Relaxed structures from a DFT study of an ordered alloy with Sc on 1 of 6 Al sites in AlN (P63mc); wurtzite structure, neutral Al5ScN6 cell of symmetry P31m, in tension along [0001]

They can include metastable forms, forms that only their symmetry keeps from distorting, and reference structures, such as a clean host or a free molecule. Many lattices were held, and may come from another functional.

The crystal with its guest (Al5ScN6), relaxed in r2SCAN with its tensile strain held at 1% and its other strains free:
{"group": "P31m", "cell": {"a": 5.499, "c": 5.048}, "sites": [["Al", "2b", "1/3", "2/3", 0.9975], ["Al", "3c", 0, 0.342, 0.4992], ["N", "1a", 0, 0, 0.4136], ["N", "2b", "1/3", "2/3", 0.3754], ["N", "3c", 0, 0.3627, 0.8739], ["Sc", "1a", 0, 0, 0.9833]]}

The crystal with its guest (Al5ScN6), relaxed in r2SCAN with its tensile strain held at 2.5% and its other strains free:
{"group": "P31m", "cell": {"a": 5.481, "c": 5.123}, "sites": [["Al", "2b", "1/3", "2/3", 0.9984], ["Al", "3c", 0, 0.3416, 0.5007], ["N", "1a", 0, 0, 0.4123], ["N", "2b", "1/3", "2/3", 0.3736], ["N", "3c", 0, 0.3621, 0.872], ["Sc", "1a", 0, 0, 0.9875]]}

The crystal with its guest (Al5ScN6), relaxed in r2SCAN with its tensile strain held at 5% and its other strains free:
{"group": "P31m", "cell": {"a": 5.455, "c": 5.248}, "sites": [["Al", "2b", "1/3", "2/3", 0.9993], ["Al", "3c", 0, 0.3409, 0.5026], ["N", "1a", 0, 0, 0.4108], ["N", "2b", "1/3", "2/3", 0.3715], ["N", "3c", 0, 0.3609, 0.8694], ["Sc", "1a", 0, 0, 0.9939]]}

The crystal with its guest (Al5ScN6), relaxed in r2SCAN with its tensile strain held at 7.5% and its other strains free:
{"group": "P31m", "cell": {"a": 5.433, "c": 5.373}, "sites": [["Al", "2b", "1/3", "2/3", 0.9992], ["Al", "3c", 0, 0.3402, 0.5041], ["N", "1a", 0, 0, 0.4101], ["N", "2b", "1/3", "2/3", 0.3697], ["N", "3c", 0, 0.3593, 0.8675], ["Sc", "1a", 0, 0, 0.9995]]}

The crystal with its guest (Al5ScN6), relaxed in r2SCAN with its tensile strain held at 10% and its other strains free:
{"group": "P31m", "cell": {"a": 5.415, "c": 5.498}, "sites": [["Al", "2b", "1/3", "2/3", 0.9984], ["Al", "3c", 0, 0.3396, 0.5046], ["N", "1a", 0, 0, 0.4103], ["N", "2b", "1/3", "2/3", 0.3693], ["N", "3c", 0, 0.3576, 0.8663], ["Sc", "1a", 0, 0, 0.0036]]}

The crystal with its guest (Al5ScN6), relaxed in r2SCAN with its tensile strain held at 12.5% and its other strains free:
{"group": "P31m", "cell": {"a": 5.402, "c": 5.623}, "sites": [["Al", "2b", "1/3", "2/3", 0.9964], ["Al", "3c", 0, 0.339, 0.5048], ["N", "1a", 0, 0, 0.4108], ["N", "2b", "1/3", "2/3", 0.3696], ["N", "3c", 0, 0.3561, 0.8658], ["Sc", "1a", 0, 0, 0.0074]]}

The crystal with its guest (Al5ScN6), relaxed in r2SCAN with its tensile strain held at 15% and its other strains free:
{"group": "P31m", "cell": {"a": 5.394, "c": 5.748}, "sites": [["Al", "2b", "1/3", "2/3", 0.9918], ["Al", "3c", 0, 0.3385, 0.5035], ["N", "1a", 0, 0, 0.4118], ["N", "2b", "1/3", "2/3", 0.373], ["N", "3c", 0, 0.354, 0.8665], ["Sc", "1a", 0, 0, 0.0106]]}

The crystal with its guest (Al5ScN6), relaxed in r2SCAN with its tensile strain held at 17.5% and its other strains free:
{"group": "P31m", "cell": {"a": 5.393, "c": 5.873}, "sites": [["Al", "2b", "1/3", "2/3", 0.9802], ["Al", "3c", 0, 0.3377, 0.5017], ["N", "1a", 0, 0, 0.4113], ["N", "2b", "1/3", "2/3", 0.3826], ["N", "3c", 0, 0.3506, 0.8678], ["Sc", "1a", 0, 0, 0.0166]]}

The crystal with its guest (Al5ScN6), relaxed in r2SCAN with its tensile strain held at 15.95% and its other strains free:
{"group": "P31m", "cell": {"a": 5.392, "c": 5.795}, "sites": [["Al", "2b", "1/3", "2/3", 0.9877], ["Al", "3c", 0, 0.3382, 0.5031], ["N", "1a", 0, 0, 0.4113], ["N", "2b", "1/3", "2/3", 0.3764], ["N", "3c", 0, 0.3526, 0.8667], ["Sc", "1a", 0, 0, 0.0131]]}

The crystal with its guest (Al5ScN6), relaxed in PBEsol with its tensile strain held at 1% and its other strains free:
{"group": "P31m", "cell": {"a": 5.51, "c": 5.045}, "sites": [["Al", "2b", "1/3", "2/3", 0.9973], ["Al", "3c", 0, 0.3414, 0.4986], ["N", "1a", 0, 0, 0.411], ["N", "2b", "1/3", "2/3", 0.3762], ["N", "3c", 0, 0.3606, 0.8747], ["Sc", "1a", 0, 0, 0.984]]}

The crystal with its guest (Al5ScN6), relaxed in PBEsol with its tensile strain held at 2.5% and its other strains free:
{"group": "P31m", "cell": {"a": 5.491, "c": 5.12}, "sites": [["Al", "2b", "1/3", "2/3", 0.9984], ["Al", "3c", 0, 0.3411, 0.5002], ["N", "1a", 0, 0, 0.4096], ["N", "2b", "1/3", "2/3", 0.3743], ["N", "3c", 0, 0.36, 0.8727], ["Sc", "1a", 0, 0, 0.9882]]}

The crystal with its guest (Al5ScN6), relaxed in PBEsol with its tensile strain held at 5% and its other strains free:
{"group": "P31m", "cell": {"a": 5.462, "c": 5.245}, "sites": [["Al", "2b", "1/3", "2/3", 0.9997], ["Al", "3c", 0, 0.3405, 0.5023], ["N", "1a", 0, 0, 0.408], ["N", "2b", "1/3", "2/3", 0.3719], ["N", "3c", 0, 0.3589, 0.8698], ["Sc", "1a", 0, 0, 0.9946]]}

The crystal with its guest (Al5ScN6), relaxed in PBEsol with its tensile strain held at 7.5% and its other strains free:
{"group": "P31m", "cell": {"a": 5.438, "c": 5.37}, "sites": [["Al", "2b", "1/3", "2/3", 0.9999], ["Al", "3c", 0, 0.3398, 0.5039], ["N", "1a", 0, 0, 0.4072], ["N", "2b", "1/3", "2/3", 0.37], ["N", "3c", 0, 0.3573, 0.8677], ["Sc", "1a", 0, 0, 0]]}

The crystal with its guest (Al5ScN6), relaxed in PBEsol with its tensile strain held at 10% and its other strains free:
{"group": "P31m", "cell": {"a": 5.418, "c": 5.494}, "sites": [["Al", "2b", "1/3", "2/3", 0.9994], ["Al", "3c", 0, 0.3393, 0.5048], ["N", "1a", 0, 0, 0.4072], ["N", "2b", "1/3", "2/3", 0.3689], ["N", "3c", 0, 0.3556, 0.8663], ["Sc", "1a", 0, 0, 0.0046]]}

The crystal with its guest (Al5ScN6), relaxed in PBEsol with its tensile strain held at 12.5% and its other strains free:
{"group": "P31m", "cell": {"a": 5.403, "c": 5.619}, "sites": [["Al", "2b", "1/3", "2/3", 0.9981], ["Al", "3c", 0, 0.3387, 0.505], ["N", "1a", 0, 0, 0.4077], ["N", "2b", "1/3", "2/3", 0.369], ["N", "3c", 0, 0.3539, 0.8656], ["Sc", "1a", 0, 0, 0.0082]]}

The crystal with its guest (Al5ScN6), relaxed in PBEsol with its tensile strain held at 15% and its other strains free:
{"group": "P31m", "cell": {"a": 5.392, "c": 5.744}, "sites": [["Al", "2b", "1/3", "2/3", 0.9952], ["Al", "3c", 0, 0.3383, 0.5045], ["N", "1a", 0, 0, 0.4088], ["N", "2b", "1/3", "2/3", 0.3704], ["N", "3c", 0, 0.352, 0.8658], ["Sc", "1a", 0, 0, 0.0111]]}

The crystal with its guest (Al5ScN6), relaxed in PBEsol with its tensile strain held at 18.75% and its other strains free:
{"group": "P31m", "cell": {"a": 5.393, "c": 5.932}, "sites": [["Al", "2b", "1/3", "2/3", 0.9761], ["Al", "3c", 0, 0.3369, 0.5022], ["N", "1a", 0, 0, 0.4081], ["N", "2b", "1/3", "2/3", 0.3865], ["N", "3c", 0, 0.3464, 0.8673], ["Sc", "1a", 0, 0, 0.0201]]}

The crystal with its guest (Al5ScN6), relaxed in PBEsol with its tensile strain held at 18.12% and its other strains free:
{"group": "P31m", "cell": {"a": 5.391, "c": 5.9}, "sites": [["Al", "2b", "1/3", "2/3", 0.9832], ["Al", "3c", 0, 0.3375, 0.502], ["N", "1a", 0, 0, 0.4087], ["N", "2b", "1/3", "2/3", 0.3803], ["N", "3c", 0, 0.3483, 0.8676], ["Sc", "1a", 0, 0, 0.0172]]}

The crystal with its guest (Al5ScN6), relaxed in PBEsol with its tensile strain held at 17.5% and its other strains free:
{"group": "P31m", "cell": {"a": 5.389, "c": 5.869}, "sites": [["Al", "2b", "1/3", "2/3", 0.9859], ["Al", "3c", 0, 0.3376, 0.5028], ["N", "1a", 0, 0, 0.4086], ["N", "2b", "1/3", "2/3", 0.3782], ["N", "3c", 0, 0.349, 0.8669], ["Sc", "1a", 0, 0, 0.0161]]}

The crystal with its guest (Al5ScN6), relaxed in PBEsol with its tensile strain held at 16.75% and its other strains free:
{"group": "P31m", "cell": {"a": 5.39, "c": 5.832}, "sites": [["Al", "2b", "1/3", "2/3", 0.9884], ["Al", "3c", 0, 0.3378, 0.5034], ["N", "1a", 0, 0, 0.4084], ["N", "2b", "1/3", "2/3", 0.3762], ["N", "3c", 0, 0.3499, 0.8663], ["Sc", "1a", 0, 0, 0.015]]}

The crystal with its guest (Al5ScN6), relaxed in RPBE with its tensile strain held at 1% and its other strains free:
{"group": "P31m", "cell": {"a": 5.568, "c": 5.124}, "sites": [["Al", "2b", "1/3", "2/3", 0.9972], ["Al", "3c", 0, 0.3417, 0.4995], ["N", "1a", 0, 0, 0.4117], ["N", "2b", "1/3", "2/3", 0.3751], ["N", "3c", 0, 0.3614, 0.874], ["Sc", "1a", 0, 0, 0.9852]]}

The crystal with its guest (Al5ScN6), relaxed in RPBE with its tensile strain held at 2.5% and its other strains free:
{"group": "P31m", "cell": {"a": 5.55, "c": 5.2}, "sites": [["Al", "2b", "1/3", "2/3", 0.9981], ["Al", "3c", 0, 0.3413, 0.5009], ["N", "1a", 0, 0, 0.4105], ["N", "2b", "1/3", "2/3", 0.3735], ["N", "3c", 0, 0.3608, 0.8721], ["Sc", "1a", 0, 0, 0.9892]]}

The crystal with its guest (Al5ScN6), relaxed in RPBE with its tensile strain held at 5% and its other strains free:
{"group": "P31m", "cell": {"a": 5.524, "c": 5.327}, "sites": [["Al", "2b", "1/3", "2/3", 0.9989], ["Al", "3c", 0, 0.3406, 0.5027], ["N", "1a", 0, 0, 0.4093], ["N", "2b", "1/3", "2/3", 0.3716], ["N", "3c", 0, 0.3596, 0.8696], ["Sc", "1a", 0, 0, 0.9951]]}

The crystal with its guest (Al5ScN6), relaxed in RPBE with its tensile strain held at 7.5% and its other strains free:
{"group": "P31m", "cell": {"a": 5.503, "c": 5.453}, "sites": [["Al", "2b", "1/3", "2/3", 0.9987], ["Al", "3c", 0, 0.3399, 0.5038], ["N", "1a", 0, 0, 0.4089], ["N", "2b", "1/3", "2/3", 0.3702], ["N", "3c", 0, 0.358, 0.8679], ["Sc", "1a", 0, 0, 0]]}

The crystal with its guest (Al5ScN6), relaxed in RPBE with its tensile strain held at 10% and its other strains free:
{"group": "P31m", "cell": {"a": 5.486, "c": 5.58}, "sites": [["Al", "2b", "1/3", "2/3", 0.9976], ["Al", "3c", 0, 0.3393, 0.5044], ["N", "1a", 0, 0, 0.4092], ["N", "2b", "1/3", "2/3", 0.3698], ["N", "3c", 0, 0.3563, 0.867], ["Sc", "1a", 0, 0, 0.004]]}

The crystal with its guest (Al5ScN6), relaxed in RPBE with its tensile strain held at 12.5% and its other strains free:
{"group": "P31m", "cell": {"a": 5.473, "c": 5.707}, "sites": [["Al", "2b", "1/3", "2/3", 0.9953], ["Al", "3c", 0, 0.3388, 0.5041], ["N", "1a", 0, 0, 0.41], ["N", "2b", "1/3", "2/3", 0.3708], ["N", "3c", 0, 0.3546, 0.8668], ["Sc", "1a", 0, 0, 0.007]]}

The crystal with its guest (Al5ScN6), relaxed in RPBE with its tensile strain held at 17.5% and its other strains free:
{"group": "P31m", "cell": {"a": 5.474, "c": 5.961}, "sites": [["Al", "2b", "1/3", "2/3", 0.9656], ["Al", "3c", 0, 0.3368, 0.5011], ["N", "1a", 0, 0, 0.409], ["N", "2b", "1/3", "2/3", 0.3955], ["N", "3c", 0, 0.3469, 0.869], ["Sc", "1a", 0, 0, 0.0206]]}

The crystal with its guest (Al5ScN6), relaxed in RPBE with its tensile strain held at 16.25% and its other strains free:
{"group": "P31m", "cell": {"a": 5.467, "c": 5.897}, "sites": [["Al", "2b", "1/3", "2/3", 0.9832], ["Al", "3c", 0, 0.338, 0.5012], ["N", "1a", 0, 0, 0.4105], ["N", "2b", "1/3", "2/3", 0.3805], ["N", "3c", 0, 0.3509, 0.8689], ["Sc", "1a", 0, 0, 0.0137]]}

The crystal with its guest (Al5ScN6), relaxed in RPBE with its tensile strain held at 15% and its other strains free:
{"group": "P31m", "cell": {"a": 5.467, "c": 5.834}, "sites": [["Al", "2b", "1/3", "2/3", 0.9879], ["Al", "3c", 0, 0.3382, 0.5026], ["N", "1a", 0, 0, 0.4102], ["N", "2b", "1/3", "2/3", 0.3767], ["N", "3c", 0, 0.3522, 0.8677], ["Sc", "1a", 0, 0, 0.0116]]}
